Relaxed surfaces of CoGe2 (Cmce)

Miller indices refer to the conventional cell with roughly a = 10.8 Å, b = 5.6 Å, c = 5.6 Å. A slab's termination, or an adsorbate's site, needn't be the most stable one. Unless it was free, the lattice is the bulk crystal's, which may come from another functional.

A (111) slab (24 Co and 48 Ge atoms), relaxed in r2SCAN:
72
Lattice="6.0796 0 0 0.9216 14.9864 0 0 0 25.179" pbc="T T F"
Ge 6.553 14.509 6.917
Ge 0.951 11.892 7.176
Ge 1.702 0.538 7.903
Ge 3.965 11.882 8.016
Ge 0.47 4.313 8.083
Ge 5.187 8.065 8.083
Ge 4.317 1.531 8.201
Ge 1.695 8.925 8.3
Co 4.602 14.162 8.404
Co 2.339 2.823 8.544
Co 5.815 10.371 8.465
Co 0.989 6.654 8.561
Co 2.029 11.173 9.208
Co 4.639 3.621 9.311
Ge 2.691 5.094 9.335
Co 3.29 7.451 9.321
Co 6.782 14.927 9.412
Ge 6.135 12.628 9.568
Ge 0.468 2.2 9.826
Ge 5.196 5.951 9.821
Ge 3.923 9.749 9.812
Ge 2.665 13.528 9.776
Ge 3.883 0.029 10.72
Ge 3.077 2.38 10.75
Ge 6.566 9.879 10.72
Ge 1.299 7.503 10.782
Ge 5.271 3.877 11.65
Ge 2.66 11.395 11.62
Ge 0.448 0.164 11.716
Ge 3.955 7.651 11.669
Ge 1.865 4.82 11.787
Ge 5.294 12.301 11.908
Co 5.869 6.197 12.15
Co 3.316 13.707 12.105
Co 1.096 2.479 12.187
Co 4.568 9.962 12.164
Co 3.355 3.227 13.015
Co 2.054 6.992 13.029
Co 0.747 10.71 12.991
Co 5.528 14.468 13.074
Ge 2.629 0.888 13.271
Ge 6.058 8.369 13.392
Ge 3.968 5.538 13.51
Ge 2.652 9.312 13.529
Ge 1.396 13.024 13.463
Ge 5.263 1.794 13.559
Ge 0.544 5.686 14.397
Ge 4.846 10.809 14.429
Ge 1.357 3.31 14.458
Ge 4.039 13.16 14.459
Ge 3.999 3.44 15.367
Ge 2.726 7.238 15.358
Ge 1.375 10.989 15.353
Ge 6.18 14.648 15.403
Ge 1.788 0.561 15.611
Ge 5.232 8.095 15.843
Co 2.062 13.248 15.767
Co 4.633 5.738 15.858
Co 3.284 9.568 15.868
Co 5.894 2.016 15.971
Co 0.854 6.535 16.618
Co 5.584 10.366 16.635
Co 2.108 2.818 16.714
Co 4.242 14.014 16.775
Ge 6.228 4.264 16.879
Ge 3.605 11.658 16.978
Ge 2.736 5.124 17.096
Ge 1.373 8.875 17.096
Ge 3.957 1.307 17.163
Ge 6.221 12.651 17.276
Ge 0.892 1.297 18.003
Ge 2.292 13.666 18.262

A (111) slab (12 Co and 24 Ge atoms), relaxed in r2SCAN with the first 12 atoms held:
36
Lattice="6.0796 0 0 -2.579 7.4932 0 0 0 24.2561" pbc="T T F"
Ge 3.956 3.454 10.744
Ge 2.677 7.188 10.73
Ge 1.802 0.607 10.986
Co -0.2 2.013 11.231
Co -1.489 5.759 11.231
Co 2.043 2.784 12.102
Co 0.753 6.531 12.102
Ge 0.041 4.19 12.347
Ge 3.966 1.343 12.589
Ge 2.667 5.102 12.604
Ge 0.513 1.488 13.526
Ge -1.249 6.606 13.526
Ge 0.47 0.138 7.171
Ge -0.867 3.889 7.176
Ge 1.753 4.781 7.338
Co 1.015 2.476 7.639
Co -0.216 6.152 7.629
Co 3.295 3.268 8.398
Co 2.057 6.933 8.396
Ge 2.689 0.914 8.479
Ge 5.204 1.776 8.883
Ge 3.966 5.544 8.906
Ge 1.316 3.313 9.839
Ge 0.515 5.673 9.838
Ge 2.678 2.986 14.466
Ge 1.398 6.786 14.465
Ge -0.784 3.887 14.704
Co 4.64 1.589 14.88
Co 3.31 5.328 15.034
Co -0.47 6.158 15.816
Co 0.761 2.348 15.855
Ge 0.148 0.039 15.955
Ge 1.378 4.632 16.249
Ge 2.746 0.994 16.383
Ge 4.381 4.633 17.08
Ge 4.889 2.047 17.368

A (201) slab (12 Co and 24 Ge atoms), relaxed in r2SCAN:
36
Lattice="5.5998 0 0 -2.7999 7.7822 0 0 0 24.4521" pbc="T T F"
Ge 4.424 2.936 7.079
Co 2.845 1.218 7.396
Ge -1.389 7.033 7.353
Ge 1.365 6.975 7.4
Co -0.02 4.99 7.484
Ge 1.71 3.346 7.586
Ge 3.613 4.759 8.833
Ge 1.383 1.201 9.293
Ge 4.221 1.19 9.326
Co -0.043 3.205 9.314
Co 2.793 6.973 9.429
Ge 0.863 5.451 9.637
Ge -0.887 6.706 10.911
Co 2.791 5.17 11.147
Co 2.785 1.184 11.308
Ge 1.373 3.185 11.27
Ge 4.169 3.194 11.277
Ge 1.906 7.458 11.619
Ge 0.894 0.921 12.834
Co 0.014 7.195 13.144
Ge -1.369 5.184 13.175
Ge 1.427 5.194 13.182
Co 0.009 3.208 13.305
Ge 3.686 1.672 13.542
Ge 1.937 2.927 14.815
Co 0.007 1.405 15.023
Co 2.843 5.174 15.138
Ge -1.421 7.188 15.126
Ge 1.417 7.178 15.159
Ge -0.813 3.62 15.619
Ge 1.09 5.032 16.867
Co 2.82 3.388 16.968
Ge 4.189 1.346 17.1
Ge 1.435 1.403 17.052
Co -0.045 7.16 17.056
Ge -1.625 5.442 17.373

A (311) slab (16 Co and 32 Ge atoms), relaxed in r2SCAN:
48
Lattice="7.9246 0 0 -1.989 8.0278 0 0 0 23.6991" pbc="T T F"
Ge 5.959 7.05 6.839
Ge 2.003 2.438 7.285
Ge 5.954 2.408 7.254
Co 2.027 0.027 7.587
Co 5.949 0.039 7.586
Ge 0.383 5.736 7.742
Ge 3.601 5.762 7.749
Co 3.981 3.482 8.249
Co 0.009 3.43 8.255
Ge 3.984 1.036 8.512
Ge 5.957 4.82 8.497
Ge 0.025 1.025 8.554
Ge 1.996 3.835 9.627
Ge 0.03 7.585 9.905
Ge 3.948 7.576 9.917
Co -0.012 5.166 10.124
Co 3.991 5.175 10.155
Ge 4.703 2.852 10.472
Ge 7.193 2.874 10.507
Co 3.968 0.547 10.939
Co 0.018 0.557 10.914
Ge 1.974 6.13 11.173
Ge 5.965 6.14 11.157
Ge 1.986 1.967 11.333
Ge 5.959 0.809 12.367
Ge -0.009 4.664 12.542
Ge 3.983 4.674 12.526
Co 0.003 2.219 12.785
Co 3.978 2.229 12.76
Ge -1.237 7.93 13.192
Ge 1.254 7.952 13.227
Co 1.966 5.629 13.544
Co 5.968 5.638 13.576
Ge 2.009 3.228 13.782
Ge 5.927 3.219 13.794
Ge 3.961 6.97 14.072
Ge -0.004 1.751 15.145
Ge 3.961 1.74 15.187
Ge -0.001 5.984 15.203
Co 1.975 7.322 15.45
Co 5.948 7.374 15.444
Ge 2.356 5.042 15.95
Ge 5.574 5.068 15.958
Co 1.996 2.737 16.113
Co 5.919 2.749 16.113
Ge 5.943 0.338 16.414
Ge 1.992 0.369 16.445
Ge -0.002 3.754 16.86

A (210) slab (24 Co and 48 Ge atoms), relaxed in r2SCAN:
72
Lattice="5.6073 0 0 0 15.5537 0 0 0 24.4457" pbc="T T F"
Ge 1.169 2.829 7.065
Ge 1.635 10.606 7.065
Co 2.725 4.557 7.387
Ge 4.146 6.542 7.382
Ge 1.388 6.56 7.377
Co 0.078 12.334 7.387
Ge 1.416 14.337 7.377
Ge 4.265 14.319 7.382
Co 0.033 0.787 7.475
Co 2.771 8.564 7.475
Ge 3.888 2.437 7.588
Ge 4.523 10.214 7.588
Ge 1.99 1.029 8.842
Ge 0.814 8.806 8.842
Co 0.025 2.57 9.307
Ge 1.365 4.588 9.324
Ge 4.205 4.565 9.291
Co 2.778 10.347 9.307
Ge 4.206 12.342 9.291
Ge 1.439 12.365 9.324
Co 5.586 6.58 9.425
Co 2.825 14.357 9.425
Ge 4.746 0.315 9.621
Ge 3.665 8.092 9.621
Ge 1.914 6.842 10.9
Ge 0.89 14.619 10.9
Co 2.812 0.603 11.145
Co 5.599 8.38 11.145
Ge 1.411 2.588 11.266
Ge 4.213 2.579 11.276
Co 2.806 4.587 11.306
Ge 1.393 10.365 11.266
Ge 4.198 10.356 11.276
Co 5.605 12.364 11.306
Ge 4.708 6.1 11.619
Ge 3.703 13.876 11.619
Ge 0.899 4.847 12.826
Ge 1.905 12.624 12.826
Co 2.801 6.359 13.14
Co 0.002 14.136 13.14
Ge 1.41 0.59 13.169
Ge 4.214 0.581 13.179
Ge 1.394 8.367 13.169
Ge 4.197 8.358 13.179
Co 0.008 2.567 13.301
Co 2.796 10.343 13.301
Ge 3.693 4.104 13.546
Ge 4.718 11.881 13.546
Ge 1.942 2.854 14.825
Ge 0.862 10.631 14.825
Co 0.021 4.366 15.02
Co 2.783 12.143 15.02
Co 2.829 0.6 15.138
Ge 4.242 6.358 15.122
Co 5.582 8.377 15.138
Ge 4.169 14.135 15.122
Ge 1.402 6.381 15.155
Ge 1.402 14.158 15.155
Ge 4.793 2.14 15.603
Ge 3.618 9.917 15.603
Ge 1.084 0.732 16.858
Ge 1.719 8.509 16.858
Co 2.837 2.383 16.971
Co 5.574 10.159 16.971
Ge 1.462 4.405 17.064
Ge 4.219 4.386 17.069
Co 2.882 6.389 17.058
Ge 1.342 12.181 17.064
Ge 4.192 12.163 17.069
Co 5.529 14.166 17.058
Ge 3.972 0.34 17.38
Ge 4.439 8.117 17.38
